Relaxed crystal structures

HgCdSe2 (P-4m2), relaxed in r2SCAN:
{"group": "P-4m2", "cell": {"a": 4.357, "c": 6.15}, "sites": [["Cd", "1a", 0, 0, 0], ["Hg", "1c", 0.5, 0.5, 0.5], ["Se", "2g", 0, 0.5, 0.247]]}

CdSnAs2 (P-4m2), relaxed in r2SCAN:
{"group": "P-4m2", "cell": {"a": 4.274, "c": 6.202}, "sites": [["Cd", "1a", 0, 0, 0], ["Sn", "1c", 0.5, 0.5, 0.5], ["As", "2g", 0, 0.5, 0.2486]]}

In2SbAs (P-4m2), relaxed in r2SCAN:
{"group": "P-4m2", "cell": {"a": 4.478, "c": 6.34}, "sites": [["As", "1a", 0, 0, 0], ["Sb", "1c", 0.5, 0.5, 0.5], ["In", "2g", 0, 0.5, 0.2333]]}

HfCdAs2 (P-4m2), relaxed in r2SCAN:
{"group": "P-4m2", "cell": {"a": 4.296, "c": 6.059}, "sites": [["Cd", "1a", 0, 0, 0], ["Hf", "1c", 0.5, 0.5, 0.5], ["As", "2g", 0, 0.5, 0.2623]]}

ZrHgAs2 (P-4m2), relaxed in r2SCAN:
{"group": "P-4m2", "cell": {"a": 4.337, "c": 6.052}, "sites": [["Hg", "1a", 0, 0, 0], ["Zr", "1c", 0.5, 0.5, 0.5], ["As", "2g", 0, 0.5, 0.2598]]}

ZrCdAs2 (P-4m2), relaxed in r2SCAN:
{"group": "P-4m2", "cell": {"a": 4.317, "c": 6.095}, "sites": [["Cd", "1a", 0, 0, 0], ["Zr", "1c", 0.5, 0.5, 0.5], ["As", "2g", 0, 0.5, 0.2597]]}

SnSb3 (P-4m2), relaxed in r2SCAN:
{"group": "P-4m2", "cell": {"a": 6.018, "c": 3.188}, "sites": [["Sn", "1a", 0, 0, 0], ["Sb", "1c", 0.5, 0.5, 0.5], ["Sb", "2g", 0, 0.5, 0.2812]]}

Hf2SbAs (P-4m2), relaxed in r2SCAN:
{"group": "P-4m2", "cell": {"a": 4.385, "c": 6.222}, "sites": [["As", "1a", 0, 0, 0], ["Sb", "1c", 0.5, 0.5, 0.5], ["Hf", "2g", 0, 0.5, 0.2164]]}

LuScAs2 (P-4m2), relaxed in r2SCAN:
{"group": "P-4m2", "cell": {"a": 4.394, "c": 6.169}, "sites": [["Sc", "1a", 0, 0, 0], ["Lu", "1c", 0.5, 0.5, 0.5], ["As", "2g", 0, 0.5, 0.2377]]}

Hf2GeSi (P-4m2), no spin, relaxed in r2SCAN:
{"group": "P-4m2", "cell": {"a": 4.202, "c": 6.281}, "sites": [["Si", "1a", 0, 0, 0], ["Ge", "1c", 0.5, 0.5, 0.5], ["Hf", "2g", 0, 0.5, 0.2488]]}

LuHfAs2 (P-4m2), no spin, relaxed in r2SCAN:
{"group": "P-4m2", "cell": {"a": 4.31, "c": 6.184}, "sites": [["Hf", "1a", 0, 0, 0], ["Lu", "1c", 0.5, 0.5, 0.5], ["As", "2g", 0, 0.5, 0.234]]}

TaWSb2 (P-4m2), no spin, relaxed in r2SCAN:
{"group": "P-4m2", "cell": {"a": 4.55, "c": 5.625}, "sites": [["Ta", "1a", 0, 0, 0], ["W", "1c", 0.5, 0.5, 0.5], ["Sb", "2g", 0, 0.5, 0.2661]]}

LuHfAs2 (P-4m2), relaxed in r2SCAN:
{"group": "P-4m2", "cell": {"a": 4.31, "c": 6.184}, "sites": [["Hf", "1a", 0, 0, 0], ["Lu", "1c", 0.5, 0.5, 0.5], ["As", "2g", 0, 0.5, 0.234]]}
